Relaxed structures from a DFT study of an O vacancy near the interface of HfO2/SiO2 on Si0.75Ge0.25(001) strained to Si

They can include metastable forms and reference structures, such as a clean host or a free molecule. Learned potentials proposed many of the starting structures, and made any amorphous part.

A reaction's end (Ge22H6Hf33O129Si100), relaxed in r2SCAN:
290
Lattice="10.8885 0 0 0 10.8885 0 1.0626 -0.3853 38.1647" pbc="T T T"
O 2.843 2.771 0.082
O 8.313 8.141 0.129
Si 4.049 3.869 0.224
Si 9.477 9.277 0.2
Si 1.595 1.754 0.33
Si 2 7.064 0.294
Si 4.072 9.394 0.278
Si 7.206 6.986 0.403
Si 7.504 1.809 0.487
Si 9.145 3.577 0.485
Ge 2.829 0.062 1.539
Si 0.246 8.146 1.498
Si 8.517 0.058 1.635
Si 5.679 2.781 1.607
Si 3.073 5.513 1.638
Ge 5.59 8.187 1.629
Ge 8.306 5.395 1.732
Ge 0.068 2.761 1.766
Si 4.297 1.381 2.934
Ge 1.56 4.218 2.994
Si 9.812 6.796 2.958
Si 1.523 9.527 2.968
Ge 7.022 9.62 2.967
Si 6.919 4.097 3.133
Si 4.338 6.812 3.109
Si 9.768 1.299 3.175
Ge 8.406 8.166 4.343
Si 5.616 0.048 4.37
Ge 2.935 2.742 4.352
Si 8.348 2.719 4.427
Si 0.205 5.515 4.431
Si 2.914 8.206 4.368
Si 0.261 -0.04 4.467
Si 5.654 5.478 4.512
Si 1.593 1.374 5.798
Si 6.978 1.373 5.752
Si 4.261 4.109 5.781
Si 9.739 4.104 5.775
Si 7.046 6.838 5.818
Si 1.57 6.859 5.754
Si 9.744 9.524 5.771
Si 4.289 9.555 5.764
Ge 8.359 0.007 7.133
Ge 5.612 2.722 7.143
Si 2.97 0.05 7.16
Si 0.215 2.739 7.153
Ge 2.91 5.486 7.157
Si 8.415 5.481 7.165
Si 5.662 8.201 7.16
Ge 11.072 8.153 7.168
Si 9.741 1.377 8.516
Si 1.549 4.108 8.545
Ge 7.003 4.127 8.531
Si 4.323 6.824 8.537
Ge 1.574 9.574 8.535
Si 4.295 1.374 8.587
Si 9.727 6.805 8.599
Si 7.012 9.54 8.56
Si 5.693 0.029 9.934
Si 11.042 0.012 9.901
Ge 8.36 2.705 9.937
Si 2.952 2.797 9.904
Si 11.098 5.447 9.944
Si 5.64 5.474 9.937
Ge 2.968 8.18 9.943
Si 8.364 8.19 9.945
Si 1.552 1.4 11.136
Si 9.701 4.111 11.279
Si 1.568 6.81 11.311
Si 6.99 6.83 11.29
Si 4.376 9.557 11.287
Si 9.701 9.56 11.346
Si 7.006 1.352 11.388
Si 4.323 4.118 11.353
Ge 2.959 0.104 12.503
Ge 11.045 2.657 12.55
Si 2.984 5.538 12.687
Ge 8.34 5.47 12.692
Si 11.104 8.188 12.659
Si 8.341 -0.006 12.795
Si 5.673 2.735 12.764
Ge 5.683 8.184 12.755
Ge 1.571 4.075 13.861
Si 1.65 9.587 13.871
Si 4.294 1.327 14.065
Si 9.761 1.325 14.094
Si 9.758 6.857 14.052
Si 7.001 4.096 14.176
Si 4.234 6.895 14.192
Ge 7.042 9.535 14.336
Si 2.634 2.493 15.201
Si 10.966 5.253 15.216
Si 0.544 0.157 15.299
Si 3.268 8.764 15.348
Si 8.749 3.007 15.361
Si 5.06 10.417 15.393
Si 5.836 5.74 15.459
Si 8.267 7.842 15.594
O 1.568 1.363 15.714
O 9.859 4.155 15.798
O 7.045 6.784 15.816
H 0.849 5.869 16.317
O 3.036 3.294 16.551
O 11.205 10.234 16.714
H 5.294 -0.039 16.802
O 8.291 2.329 16.772
O 2.499 8.649 16.824
O 5.16 5.366 16.898
O 8.939 8.047 17.086
Si 1.286 9.335 17.68
H 7.718 6.012 17.834
Si 2.526 3.325 18.087
O 10.071 5.861 18.148
O 6.541 3.587 18.193
O 0.975 3.868 18.179
Si 8.056 2.932 18.272
Si 5.281 4.609 18.319
Si 9.811 7.45 18.335
O 11.243 8.198 18.351
H 7.469 6.201 18.5
O 2.628 1.84 18.697
Si 10.339 4.338 18.695
O 3.777 4.141 18.764
O 1.945 10.213 18.87
O 7.772 1.669 19.247
O 5.739 5.564 19.548
Si 2.033 0.725 19.683
O 9.043 7.729 19.771
O 11.407 1.231 20.045
O 6.668 10.187 20.13
O 10.534 4.485 20.295
Si 7.581 0.624 20.459
O 9.12 0.174 20.769
O 2.902 0.582 21.033
Si 6.317 5.159 21.008
O 7.777 4.499 21.205
Si 10.407 0.987 21.268
Si 9.2 7.963 21.372
Hf 6.008 8.834 21.413
O 5.264 4.096 21.668
O 6.365 6.642 21.692
O 7.051 1.294 21.823
O 3.266 5.741 21.831
O 10.361 8.915 21.791
Hf 9.659 4.415 21.992
O 4.178 8.223 22.038
O 10.028 2.364 22.119
O 9.298 6.539 22.207
O 7.844 8.552 22.162
O 2.792 3.139 22.346
O 1.576 7.691 22.291
Si 3.856 4.338 22.383
O 11.135 0.261 22.52
Si 3.038 7.178 22.521
O 5.446 10.248 22.724
Hf 3.094 1.025 22.956
O 11.257 4.796 23.29
Hf 0.711 9.206 23.292
O 2.611 9.932 23.447
Hf 7.558 6.624 23.486
Hf 6.559 0.862 23.693
O 4.856 1.932 23.737
O 1.575 1.806 23.951
O 3.808 4.577 24.038
O 6.448 4.996 23.985
O 8.83 4.851 24.108
Hf 10.424 1.52 24.151
O 8.396 1.968 24.195
O 3.354 7.193 24.198
O 5.883 7.6 24.236
Hf 1.81 3.825 24.347
Hf 4.455 9.176 24.279
O 11.458 7.805 24.815
Hf 10.406 6.017 24.886
O 8.723 7.441 24.936
O 10.619 10.571 24.9
O 6.2 10.151 25.055
O 3.688 0.332 25.23
Hf 7.483 3.598 25.189
Hf 5.026 5.909 25.156
O 10.965 3.072 25.434
O 1.358 5.471 25.623
O 6.546 1.674 25.702
Hf 4.508 2.19 25.879
O 2.688 3.007 26.081
O 5.567 4.003 26.105
Hf 2.145 7.304 26.17
O 3.702 8.761 26.177
O 6.69 6.254 26.492
O 3.74 6.013 26.674
O 8.58 9.754 26.681
O 9.767 5.978 26.762
Hf 6.798 -0.257 26.919
Hf 8.284 7.571 26.935
O 1.432 0.757 27.014
O 1.268 9.102 27.026
Hf 10.501 10.396 26.954
O 7.979 3.744 27.077
Hf 3.003 10.46 27.058
O 9.902 1.43 27.192
Hf 0.923 2.698 27.328
O 4.669 0.885 27.515
O 6.471 8.806 27.714
Hf 6.494 4.904 28.064
O 1.923 6.885 28.229
O 9.962 7.935 28.166
O 7.246 1.121 28.35
O 10.371 3.897 28.364
Hf 8.86 2.477 28.539
O 2.218 3.781 28.491
O 4.883 3.662 28.629
Hf 3.363 5.457 28.658
O 8.011 6.162 28.712
Hf 9.941 5.841 28.905
O 5.208 6.378 29.011
O 2.757 9.7 29.024
O 10.603 10.317 29.039
Hf 0.821 8.497 29.136
Hf 5.577 1.867 29.364
O 0.908 1.852 29.51
Hf 5.749 8.318 29.548
O 7.283 3.453 29.566
O 5.39 10.471 29.819
O 3.71 1.492 30.06
O 11.047 6.927 30.271
O 9.261 1.863 30.434
Hf 2.341 2.955 30.365
O 2.888 5.103 30.546
O 7.367 8.197 30.524
Hf 10.884 0.474 30.746
Hf 3.585 10.346 30.678
O 9.522 4.651 30.894
O 4.386 8.456 31.049
O 0.912 9.347 31.046
O 5.836 2.488 31.398
Hf 7.913 3.229 31.554
O 1.93 0.843 31.764
O 1.038 3.674 31.815
Si 10.559 4.491 32.113
Si 7.694 8.393 32.094
O 3.487 3.368 32.231
O 7.056 4.915 32.227
Hf 11.148 7.856 32.299
O 9.865 0.076 32.437
O 2.376 7.199 32.42
O 9.155 7.832 32.361
O 7.443 9.939 32.47
Hf 2.496 5.171 32.62
Si 4.817 2.587 32.673
O 7.791 1.692 32.79
O 11.216 5.801 32.779
O 6.482 7.577 32.908
O 3.197 9.824 32.86
O 4.246 1.105 33.048
Si 8.391 0.231 33.081
O 4.707 5.929 33.098
Hf 4.038 7.938 33.118
Si 2.734 0.462 33.15
O 9.736 3.574 33.212
Si 6.357 5.924 33.243
O 5.428 3.309 34.004
O 11.184 8.71 34.089
O 1.91 0.768 34.468
O 2.42 5.177 34.582
O 8.246 0.049 34.705
O 7.171 5.827 34.655
Si 9.961 3.422 34.873
O 3.399 7.591 34.975
O 11.49 2.873 35.208
O 8.771 2.493 35.415
O 9.623 4.902 35.415
O 9.245 7.459 35.395
O 3.472 2.535 35.481
Si 5.1 2.788 35.531
Si 10.744 8.127 35.52
Si 1.94 1.954 35.585
Si 8.474 6.049 35.611
Si 2.422 6.43 35.601
Si 7.789 1.225 35.712
O 6.176 1.553 35.667
O 11.804 6.962 35.884
O 5.437 3.784 36.78
O 10.806 9.204 36.767
O 1.847 1.267 37.049
O 2.835 5.857 37.07
O 7.863 5.976 37.114
O 8.113 0.761 37.216
H 5.789 9.582 37.236
H 10.709 3.63 37.333
O 4.021 7.911 37.967

A reaction's end (Ge22H6Hf33O129Si100), relaxed in r2SCAN:
290
Lattice="10.8885 0 0 0 10.8885 0 1.0626 -0.3853 38.1647" pbc="T T T"
O 2.848 2.789 0.081
O 8.317 8.157 0.127
Si 4.057 3.884 0.22
Si 9.485 9.291 0.199
Si 1.602 1.77 0.333
Si 2.01 7.081 0.294
Si 4.078 9.414 0.283
Si 7.213 7.001 0.404
Si 7.513 1.825 0.489
Si 9.153 3.597 0.488
Ge 2.838 0.082 1.548
Si 0.255 8.164 1.502
Si 8.529 0.076 1.638
Si 5.688 2.801 1.61
Si 3.084 5.532 1.64
Ge 5.599 8.207 1.633
Ge 8.315 5.415 1.739
Ge 0.078 2.782 1.769
Si 4.306 1.405 2.943
Ge 1.57 4.241 3.002
Si 9.82 6.819 2.966
Si 1.53 9.55 2.976
Ge 7.031 9.642 2.973
Si 6.926 4.119 3.139
Si 4.346 6.835 3.115
Si 9.777 1.322 3.18
Si 5.627 0.074 4.379
Si 8.357 2.745 4.435
Ge 2.947 2.769 4.364
Si 0.215 5.541 4.44
Si 2.924 8.231 4.376
Ge 8.416 8.193 4.354
Si 0.272 -0.013 4.477
Si 5.664 5.505 4.52
Si 1.602 1.402 5.812
Si 6.987 1.401 5.765
Si 4.272 4.139 5.794
Si 9.747 4.132 5.787
Si 1.578 6.888 5.765
Si 7.055 6.865 5.831
Si 4.298 9.583 5.775
Si 9.754 9.554 5.783
Ge 8.371 0.04 7.148
Si 2.982 0.08 7.176
Si 0.225 2.772 7.168
Ge 5.627 2.756 7.159
Ge 2.919 5.518 7.17
Si 8.425 5.512 7.182
Si 5.672 8.232 7.174
Ge 11.083 8.187 7.183
Si 9.75 1.413 8.535
Si 4.305 1.411 8.602
Si 1.557 4.145 8.563
Ge 7.017 4.16 8.556
Si 9.737 6.841 8.615
Si 4.331 6.858 8.552
Ge 1.584 9.609 8.556
Si 7.023 9.574 8.575
Si 5.71 0.073 9.947
Si 11.052 0.051 9.923
Si 2.96 2.835 9.921
Ge 8.382 2.745 9.967
Si 5.645 5.509 9.957
Si 11.11 5.49 9.967
Ge 2.98 8.215 9.964
Si 8.374 8.225 9.964
Si 1.559 1.445 11.159
Si 9.725 4.156 11.313
Si 1.581 6.85 11.341
Si 6.996 6.864 11.307
Si 4.39 9.604 11.296
Si 7.021 1.392 11.413
Si 4.325 4.156 11.377
Si 9.71 9.598 11.367
Ge 2.976 0.15 12.514
Ge 11.079 2.712 12.595
Ge 8.339 5.505 12.718
Si 2.991 5.575 12.726
Si 11.116 8.236 12.685
Si 8.358 0.037 12.823
Si 5.679 2.775 12.786
Ge 5.698 8.237 12.763
Ge 1.597 4.119 13.943
Si 1.658 9.655 13.888
Si 4.302 1.366 14.087
Si 9.771 1.386 14.119
Si 9.754 6.906 14.066
Si 6.994 4.135 14.21
Si 4.249 6.96 14.201
Ge 7.047 9.579 14.36
Si 10.921 5.282 15.234
Si 0.568 0.246 15.316
Si 2.694 2.545 15.284
Si 8.717 3.021 15.417
Si 3.259 8.81 15.366
Si 5.061 10.455 15.418
Si 5.864 5.822 15.462
Si 8.282 7.899 15.623
O 1.598 1.434 15.789
O 9.819 4.181 15.816
O 7.099 6.809 15.869
H 0.785 5.933 16.324
O 3.203 3.3 16.631
O 11.187 10.292 16.702
H 5.298 0.004 16.824
O 8.238 2.261 16.793
O 2.458 8.672 16.826
O 5.19 5.508 16.916
O 8.925 8.137 17.12
O 5.993 3.18 17.744
Si 1.281 9.424 17.678
Si 7.408 2.514 18.163
Si 2.713 3.497 18.161
O 1.385 4.395 18.222
Si 5.331 4.576 18.214
O 10.081 5.988 18.179
H 10.018 3.455 18.284
Si 9.797 7.569 18.372
O 11.215 8.352 18.429
Si 10.756 4.614 18.741
O 2.612 2.048 18.837
O 2.01 10.361 18.776
O 3.888 4.338 18.885
O 7.095 1.161 18.973
H 8.129 3.415 19.054
O 6.262 5.241 19.36
Si 2.038 0.812 19.686
O 8.979 7.755 19.786
O 11.397 1.233 20.045
O 6.634 9.864 20.195
O 10.739 4.703 20.349
Si 7.408 0.404 20.364
O 9.038 0.301 20.496
O 2.891 0.575 21.033
Si 6.432 5.058 20.957
Si 10.31 1.002 21.191
O 7.843 4.455 21.419
Si 9.182 7.96 21.381
O 5.255 4.102 21.564
O 6.356 6.569 21.574
Hf 5.952 8.668 21.558
O 6.98 1.116 21.746
O 10.343 8.939 21.723
O 3.212 5.706 21.827
O 10.006 2.393 22.044
Hf 9.778 4.436 21.983
O 4.063 8.179 22.013
O 9.346 6.54 22.212
O 2.84 3.097 22.34
Si 3.875 4.324 22.345
O 1.479 7.626 22.344
O 7.848 8.478 22.253
O 10.93 0.237 22.486
Si 2.953 7.13 22.536
O 5.306 10.241 22.745
Hf 3.142 0.985 22.941
O 11.313 4.785 23.31
Hf 11.533 9.198 23.291
Hf 7.597 6.552 23.445
O 2.533 9.915 23.444
Hf 6.544 0.79 23.668
O 4.89 1.924 23.743
O 1.563 1.755 23.869
O 3.837 4.563 24.003
O 6.46 4.959 23.975
Hf 10.407 1.495 24.107
O 8.376 1.916 24.128
O 8.871 4.806 24.112
O 5.854 7.572 24.087
O 3.316 7.171 24.209
Hf 1.844 3.769 24.333
Hf 4.389 9.16 24.293
O 11.43 7.79 24.837
Hf 10.423 5.983 24.903
O 8.695 7.379 24.926
O 10.625 10.561 24.893
O 6.2 10.093 25.039
Hf 7.492 3.551 25.145
Hf 5.031 5.896 25.123
O 3.7 0.286 25.21
O 10.989 3.03 25.408
O 1.371 5.432 25.637
O 6.569 1.618 25.692
Hf 4.538 2.159 25.876
O 2.707 2.958 26.052
O 5.579 3.971 26.076
Hf 2.139 7.273 26.172
O 3.703 8.728 26.2
O 6.665 6.256 26.468
O 3.753 5.98 26.655
O 8.591 9.724 26.661
O 9.776 5.961 26.771
Hf 8.282 7.546 26.927
Hf 10.507 10.38 26.948
Hf 6.809 10.606 26.898
O 1.44 0.738 27.009
O 7.981 3.721 27.04
O 1.268 9.084 27.029
Hf 3.004 10.436 27.066
O 9.907 1.415 27.183
Hf 0.922 2.678 27.313
O 4.678 0.85 27.504
O 6.483 8.785 27.712
Hf 6.491 4.879 28.025
O 1.937 6.869 28.23
O 9.958 7.913 28.174
O 7.251 1.096 28.337
O 10.371 3.88 28.353
Hf 8.858 2.461 28.524
O 2.227 3.755 28.471
O 4.892 3.631 28.596
Hf 3.369 5.435 28.645
O 8.002 6.14 28.688
Hf 9.935 5.822 28.909
O 5.213 6.353 28.999
O 2.756 9.689 29.026
O 10.603 10.301 29.03
Hf 0.818 8.477 29.135
Hf 5.585 1.843 29.355
O 0.909 1.836 29.501
O 7.285 3.44 29.547
Hf 5.757 8.292 29.542
O 5.399 10.456 29.816
O 3.715 1.477 30.047
O 11.052 6.905 30.269
O 9.26 1.851 30.42
Hf 2.343 2.938 30.355
O 2.896 5.077 30.533
O 7.373 8.178 30.523
Hf 10.884 0.461 30.739
Hf 3.597 10.333 30.676
O 9.524 4.64 30.887
O 4.393 8.44 31.04
O 0.901 9.332 31.041
O 5.836 2.481 31.386
Hf 7.913 3.217 31.541
O 1.934 0.83 31.757
O 1.04 3.661 31.804
Si 10.562 4.478 32.107
Si 7.7 8.38 32.093
O 3.487 3.35 32.229
O 7.064 4.904 32.225
Hf 11.152 7.841 32.299
O 9.868 0.074 32.434
O 2.382 7.183 32.411
O 9.16 7.817 32.36
O 7.452 9.927 32.468
Hf 2.5 5.156 32.614
Si 4.821 2.574 32.666
O 7.79 1.683 32.779
O 11.222 5.786 32.776
O 6.487 7.566 32.907
O 3.2 9.811 32.852
O 4.253 1.089 33.035
Si 8.394 0.225 33.078
Si 2.738 0.451 33.144
O 4.714 5.916 33.094
Hf 4.044 7.924 33.11
O 9.741 3.564 33.207
Si 6.364 5.912 33.242
O 5.434 3.297 33.996
O 11.191 8.703 34.084
O 1.92 0.763 34.465
O 2.427 5.175 34.578
O 8.248 0.048 34.703
O 7.178 5.819 34.655
Si 9.967 3.418 34.869
O 3.405 7.588 34.967
O 11.496 2.868 35.204
O 8.775 2.492 35.409
O 9.629 4.899 35.41
O 9.252 7.457 35.392
O 3.479 2.532 35.476
Si 5.106 2.786 35.528
Si 10.751 8.125 35.518
Si 1.947 1.949 35.582
Si 8.482 6.047 35.611
Si 2.429 6.428 35.598
Si 7.795 1.225 35.714
O 6.182 1.552 35.669
O 11.81 6.959 35.88
O 5.443 3.789 36.772
O 10.816 9.206 36.762
O 1.856 1.271 37.051
O 2.847 5.869 37.07
O 7.874 5.981 37.117
O 8.123 0.77 37.22
H 5.793 9.604 37.242
H 10.716 3.649 37.335
O 4.028 7.93 37.967

A reaction's end (Ge22H4Hf33O129Si100), relaxed in r2SCAN:
288
Lattice="10.8885 0 0 0 10.8885 0 1.0626 -0.3853 38.1647" pbc="T T T"
O 2.843 2.765 0.083
O 8.313 8.135 0.131
Si 4.049 3.863 0.226
Si 9.477 9.272 0.203
Si 1.594 1.75 0.329
Si 1.999 7.058 0.295
Si 4.071 9.389 0.283
Si 7.206 6.981 0.404
Si 7.503 1.803 0.488
Si 9.144 3.572 0.488
Ge 2.827 0.057 1.543
Si 0.245 8.138 1.501
Si 8.515 0.052 1.637
Si 5.678 2.774 1.611
Si 3.07 5.506 1.64
Ge 5.589 8.18 1.632
Ge 8.303 5.389 1.736
Ge 0.067 2.754 1.767
Si 4.295 1.374 2.939
Ge 1.558 4.21 2.998
Si 9.81 6.789 2.963
Si 1.52 9.521 2.972
Ge 7.021 9.613 2.971
Si 6.917 4.09 3.137
Si 4.336 6.805 3.112
Si 9.766 1.292 3.177
Ge 8.403 8.159 4.349
Si 5.614 0.04 4.375
Ge 2.932 2.735 4.358
Si 8.346 2.712 4.431
Si 0.203 5.507 4.436
Si 2.912 8.198 4.372
Si 5.651 5.471 4.516
Si 0.258 10.841 4.471
Si 1.589 1.366 5.804
Si 6.976 1.365 5.757
Si 4.258 4.102 5.787
Si 9.736 4.095 5.781
Si 7.042 6.829 5.825
Si 1.567 6.851 5.759
Si 4.286 9.547 5.77
Si 9.741 9.517 5.777
Ge 8.356 -0.001 7.141
Ge 5.61 2.714 7.148
Si 2.966 0.041 7.167
Si 0.211 2.73 7.161
Ge 2.907 5.478 7.165
Si 8.411 5.471 7.172
Ge 11.069 8.145 7.174
Si 5.658 8.192 7.167
Si 9.736 1.369 8.527
Ge 7 4.117 8.54
Si 4.318 6.816 8.548
Ge 1.569 9.566 8.544
Si 4.292 1.366 8.592
Si 1.546 4.099 8.553
Si 9.724 6.796 8.604
Si 7.009 9.53 8.567
Si 5.689 0.022 9.939
Si 11.037 0.003 9.913
Si 2.95 2.788 9.911
Si 5.636 5.465 9.946
Ge 8.355 2.695 9.951
Si 11.095 5.44 9.953
Ge 2.961 8.171 9.955
Si 8.361 8.18 9.952
Si 1.55 1.393 11.144
Si 9.699 4.105 11.288
Si 1.562 6.8 11.326
Si 6.987 6.82 11.298
Si 4.37 9.553 11.292
Si 7 1.337 11.401
Si 4.32 4.107 11.362
Si 9.696 9.547 11.356
Ge 2.956 0.097 12.515
Ge 11.047 2.653 12.558
Si 2.983 5.528 12.698
Ge 8.336 5.462 12.705
Si 11.095 8.178 12.677
Si 8.333 -0.026 12.809
Si 5.668 2.722 12.776
Ge 5.677 8.179 12.755
Ge 1.569 4.07 13.878
Si 1.647 9.579 13.881
Si 4.285 1.321 14.083
Si 9.763 1.31 14.09
Si 9.743 6.853 14.077
Si 7.001 4.081 14.185
Si 4.238 6.892 14.196
Ge 7.027 9.514 14.353
Si 2.625 2.487 15.225
Si 10.958 5.246 15.229
Si 0.539 0.149 15.307
Si 8.756 2.985 15.363
Si 3.258 8.752 15.362
Si 5.048 10.406 15.408
Si 5.838 5.729 15.457
Si 8.239 7.82 15.628
O 1.56 1.354 15.738
O 9.864 4.133 15.802
O 7.051 6.735 15.896
H 0.825 5.863 16.342
O 3.031 3.298 16.568
O 11.18 10.213 16.711
H 5.288 -0.053 16.817
O 8.325 2.288 16.775
O 2.478 8.634 16.835
O 5.111 5.351 16.868
O 8.881 8.063 17.124
Si 1.258 9.319 17.685
Si 2.539 3.352 18.108
O 6.579 3.614 18.117
O 9.936 5.846 18.147
O 0.989 3.918 18.194
Si 8.072 2.925 18.257
Si 5.313 4.623 18.29
Si 9.764 7.448 18.349
O 11.214 8.169 18.347
O 2.621 1.863 18.713
Si 10.326 4.341 18.695
O 3.818 4.148 18.777
O 1.91 10.22 18.863
O 7.734 1.693 19.252
O 5.862 5.602 19.466
Si 2.019 0.732 19.679
O 9.006 7.732 19.785
O 11.401 1.251 20.046
O 6.659 10.201 20.129
O 10.538 4.514 20.29
Si 7.571 0.638 20.457
O 9.114 0.191 20.745
O 2.892 0.575 21.027
Si 6.349 5.197 20.961
O 7.794 4.521 21.205
Si 10.395 1.003 21.262
Si 9.192 7.98 21.38
Hf 6.008 8.849 21.416
O 5.267 4.148 21.601
O 6.374 6.668 21.667
O 7.056 1.3 21.829
O 3.255 5.76 21.811
O 10.363 8.929 21.773
Hf 9.669 4.431 21.99
O 4.178 8.236 22.032
O 10.022 2.381 22.112
O 9.303 6.559 22.218
O 7.844 8.576 22.178
O 2.821 3.146 22.32
Si 3.869 4.361 22.349
O 1.574 7.708 22.285
O 11.109 0.271 22.517
Si 3.035 7.192 22.514
O 5.428 10.271 22.723
Hf 3.114 1.035 22.942
O 11.27 4.808 23.281
Hf 0.708 9.22 23.285
O 2.605 9.947 23.445
Hf 7.558 6.634 23.482
Hf 6.565 0.866 23.699
O 4.87 1.949 23.74
O 1.585 1.818 23.921
O 3.821 4.596 24.006
O 6.453 5.003 23.973
Hf 10.43 1.531 24.145
O 8.838 4.855 24.106
O 8.402 1.973 24.195
O 3.352 7.205 24.191
O 5.881 7.607 24.223
Hf 1.827 3.835 24.328
Hf 4.451 9.188 24.277
O 11.459 7.816 24.809
Hf 10.412 6.025 24.879
O 8.723 7.446 24.933
O 10.629 10.584 24.898
Hf 5.028 5.915 25.143
O 6.21 10.149 25.05
O 3.702 0.335 25.224
Hf 7.487 3.605 25.18
O 10.982 3.081 25.422
O 1.366 5.479 25.612
O 6.555 1.675 25.705
Hf 4.518 2.194 25.88
O 2.698 3.018 26.062
O 5.572 4.009 26.091
Hf 2.148 7.311 26.163
O 3.706 8.766 26.175
O 6.695 6.258 26.482
O 3.745 6.018 26.665
O 8.589 9.761 26.679
O 9.777 5.987 26.757
Hf 6.805 -0.253 26.916
Hf 8.289 7.576 26.931
Hf 10.509 10.406 26.95
O 1.444 0.767 27.008
O 1.272 9.11 27.023
O 7.984 3.749 27.069
Hf 3.01 10.464 27.057
O 9.913 1.442 27.184
Hf 0.931 2.708 27.316
O 4.677 0.885 27.514
O 6.48 8.808 27.711
Hf 6.5 4.908 28.055
O 1.928 6.891 28.223
O 9.966 7.939 28.167
O 7.255 1.124 28.347
O 10.379 3.904 28.357
Hf 8.868 2.484 28.534
O 2.229 3.783 28.48
O 4.893 3.662 28.616
Hf 3.367 5.463 28.649
O 8.016 6.165 28.705
Hf 9.947 5.847 28.901
O 5.213 6.381 29.003
O 2.762 9.706 29.022
O 10.61 10.324 29.033
Hf 0.825 8.502 29.133
Hf 5.586 1.871 29.36
O 0.914 1.858 29.506
Hf 5.755 8.32 29.544
O 7.29 3.459 29.561
O 5.399 10.474 29.815
O 3.719 1.497 30.055
O 11.054 6.93 30.268
O 9.268 1.869 30.429
Hf 2.347 2.959 30.358
O 2.894 5.106 30.537
O 7.372 8.196 30.522
Hf 10.89 0.48 30.742
Hf 3.595 10.351 30.675
O 9.528 4.656 30.89
O 4.393 8.459 31.045
O 0.914 9.351 31.043
O 5.842 2.494 31.394
Hf 7.919 3.233 31.55
O 1.937 0.847 31.758
O 1.045 3.678 31.81
Si 10.565 4.494 32.109
Si 7.699 8.395 32.092
O 3.493 3.372 32.226
O 7.062 4.919 32.225
Hf 11.153 7.86 32.297
O 9.871 0.081 32.433
O 2.381 7.203 32.416
O 9.16 7.835 32.359
O 7.45 9.943 32.465
Hf 2.502 5.175 32.614
Si 4.823 2.592 32.669
O 7.797 1.696 32.785
O 11.222 5.804 32.776
O 6.488 7.58 32.908
O 3.203 9.828 32.856
O 4.251 1.109 33.042
Si 8.397 0.235 33.076
Si 2.739 0.466 33.146
O 4.712 5.933 33.093
Hf 4.043 7.941 33.116
O 9.744 3.576 33.209
Si 6.362 5.927 33.241
O 5.43 3.312 34.002
O 11.187 8.711 34.089
O 1.914 0.77 34.464
O 2.426 5.178 34.576
O 8.251 0.051 34.7
O 7.174 5.828 34.654
Si 9.966 3.423 34.87
O 3.404 7.591 34.973
O 11.494 2.874 35.208
O 8.776 2.494 35.411
O 9.627 4.902 35.413
O 9.248 7.458 35.395
O 3.476 2.534 35.481
Si 5.103 2.788 35.529
Si 10.747 8.126 35.519
Si 1.944 1.953 35.583
Si 8.478 6.048 35.611
Si 2.427 6.429 35.597
Si 7.793 1.226 35.709
O 6.181 1.554 35.663
O 11.809 6.96 35.88
O 5.439 3.781 36.782
O 10.808 9.2 36.77
O 1.849 1.264 37.047
O 2.837 5.855 37.067
O 7.866 5.971 37.114
O 8.116 0.761 37.214
H 5.788 9.577 37.242
H 10.706 3.625 37.336
O 4.019 7.906 37.971
